Crystal record: HgInPS (R3m)

HgInPS was derived from HgInPSe (R3m; itself a constructed crystal) by replacing Se by S.

r2SCAN: meta-GGA DFT (VASP), gave the structure
HSE06: hybrid DFT (VASP), at the r2SCAN geometry
PBEsol: plane-wave DFT (VASP), relaxed for itself
RPA@r2SCAN: random-phase approximation (VASP), at the r2SCAN geometry

Computing times, on virtual CPUs of a shared AMD EPYC server
Method | k-points | One run
r2SCAN (VASP) | 10×10×10 | 5.5 min on 1 CPU
PBEsol (VASP) | 10×10×10 | 96 s on 1 CPU
HSE06 (VASP) | 10×10×10 | 42 min on 16 CPUs
RPA@r2SCAN (VASP) | n/a | 1.7 h on 8 CPUs
One run is the wall time to compute the 4-atom cell from scratch, at fixed geometry with those k-points, plus any analysis of its bands, orbitals and charges, which differs between methods. HSE06 (VASP) takes its exact exchange from every second k-point along each axis. The RPA's time for a cell covers about twenty starts of its program, on the primitive cell and several k-meshes, which count as one run.

Spin-orbit coupling is left out of the properties listed below, though the crystal holds Hg. The formation energy's elemental references include orthorhombic P and the S8 molecule. The RPA's numerical error is about 5 meV per atom in a crystal with a clear gap and 15 in one without, or at times three times that, so it doesn't resolve smaller differences.

Property | Method and value
Band gap (eV) | r2SCAN gives 0.44, HSE06 gives 0.91, PBEsol gives 0.06
Formation energy (eV/atom) | r2SCAN gives −0.326, PBEsol gives −0.227, RPA@r2SCAN gives −0.315
Volume per atom (Å³) | r2SCAN gives 25.89, PBEsol gives 25.41
Bulk modulus (GPa) | r2SCAN gives 62, PBEsol gives 63
Shear modulus (GPa) | r2SCAN gives 25, PBEsol gives 25
Debye temperature from elasticity (K) | r2SCAN gives 230, PBEsol gives 226
Highest TO phonon at Γ (cm⁻¹) | PBEsol gives 322

In r2SCAN the gap is direct; the valence edge is mainly P p and S p.

At 0 K, PBEsol finds no imaginary vibration at the zone centre.

The crystal is trigonal (R3m). Its primitive cell in extended XYZ format, in Å:
4
Lattice="2.0879 3.6163 0 -2.0879 3.6163 0 0 -2.4109 6.8583" pbc="T T T"
P 0 4.822 4.438
S 0 2.411 1.135
In 0 2.411 3.641
Hg 0 0 0.055

In has 3 P at 2.54 and 1 S at 2.51 Å; Hg has 1 P at 2.48 and 3 S at 2.64 Å.